Relaxed crystal structures

K3OI (Pm-3m), relaxed in PBE:
{"group": "Pm-3m", "cell": {"a": 5.378}, "sites": [["K", "3c", 0, 0.5, 0.5], ["O", "1b", 0.5, 0.5, 0.5], ["I", "1a", 0, 0, 0]]}

KIO3 (R3m), relaxed in PBE:
{"group": "R3m", "cell": {"a": 6.296, "c": 8.332}, "sites": [["K", "3a", 0, 0, 0.53], ["I", "3a", 0, 0, 0.0444], ["O", "9b", 0.1499, -0.1499, -0.0569]]}

CsIO3 (R3m), relaxed in PBE:
{"group": "R3m", "cell": {"a": 6.735, "c": 8.467}, "sites": [["Cs", "3a", 0, 0, 0.49], ["I", "3a", 0, 0, -0.0269], ["O", "9b", 0.1403, -0.1403, -0.1247]]}

LiIO3 (P63), relaxed in PBE:
{"group": "P6_3", "cell": {"a": 5.536, "c": 5.309}, "sites": [["Li", "2a", 0, 0, 0.075], ["I", "2b", "1/3", "2/3", 0.0024], ["O", "6c", 0.2506, 0.3394, -0.1563]]}

Ba(IO3)2 (C2/c), relaxed in PBE:
{"group": "C2/c", "cell": {"a": 13.475, "b": 8.536, "c": 9.973, "beta": 141.67}, "sites": [["Ba", "4e", 0, 0.3995, 0.25], ["I", "8f", 0.2642, 0.2752, 0.8318], ["O", "8f", 0.0591, 0.3539, 0.6257], ["O", "8f", 0.2469, 0.2025, 0.6412], ["O", "8f", 0.2394, 0.0953, 0.9038]]}

LaOI (P4/nmm), relaxed in PBE:
{"group": "P4/nmm", "origin": 2, "cell": {"a": 4.165, "c": 10.349}, "sites": [["La", "2c", 0.25, 0.25, 0.1151], ["O", "2a", 0.75, 0.25, 0], ["I", "2c", 0.25, 0.25, 0.6993]]}

Ba2OI2 (Ibam), relaxed in PBE:
{"group": "Ibam", "cell": {"a": 7.75, "b": 14.035, "c": 6.841}, "sites": [["Ba", "8j", 0.1731, 0.092, 0], ["O", "4a", 0, 0, 0.25], ["I", "8j", 0.6553, 0.1492, 0]]}

Ra(IO3)2 (C2/c), relaxed in PBE:
{"group": "C2/c", "cell": {"a": 13.728, "b": 8.702, "c": 10.125, "beta": 141.55}, "sites": [["Ra", "4e", 0, 0.3977, 0.25], ["I", "8f", 0.2611, 0.2744, 0.8302], ["O", "8f", 0.0606, 0.3515, 0.6276], ["O", "8f", 0.247, 0.2028, 0.6455], ["O", "8f", 0.2393, 0.0981, 0.9042]]}

Sr(IO3)2 (C2/c), relaxed in PBE:
{"group": "C2/c", "cell": {"a": 12.993, "b": 8.299, "c": 9.758, "beta": 142.29}, "sites": [["Sr", "4e", 0, 0.4056, 0.25], ["I", "8f", 0.2745, 0.2765, 0.8406], ["O", "8f", 0.059, 0.3609, 0.628], ["O", "8f", 0.2495, 0.2057, 0.6374], ["O", "8f", 0.2386, 0.0908, 0.901]]}

Sr5I2O12 (R-3), no spin, relaxed in PBE:
{"group": "R-3", "cell": {"a": 5.811, "c": 29.364}, "sites": [["Sr", "3a", 0, 0, 0], ["Sr", "6c", 0, 0, 0.1386], ["Sr", "6c", 0, 0, 0.2747], ["I", "6c", 0, 0, 0.4216], ["O", "18f", 0.2525, 0.3683, 0.0504], ["O", "18f", 0.4241, 0.9821, 0.1225]]}

Pb(IO3)2 (C2/c), relaxed in PBE:
{"group": "C2/c", "cell": {"a": 13.169, "b": 8.001, "c": 9.945, "beta": 140.64}, "sites": [["Pb", "4e", 0, 0.4185, 0.25], ["I", "8f", 0.2654, 0.2763, 0.8321], ["O", "8f", 0.0556, 0.3508, 0.6344], ["O", "8f", 0.2449, 0.1876, 0.6428], ["O", "8f", 0.2461, 0.0854, 0.9154]]}

RbIO3 (R3m), relaxed in PBE:
{"group": "R3m", "cell": {"a": 6.486, "c": 8.247}, "sites": [["Rb", "3a", 0, 0, 0.505], ["I", "3a", 0, 0, -0.0029], ["O", "9b", 0.1454, -0.1454, -0.1052]]}
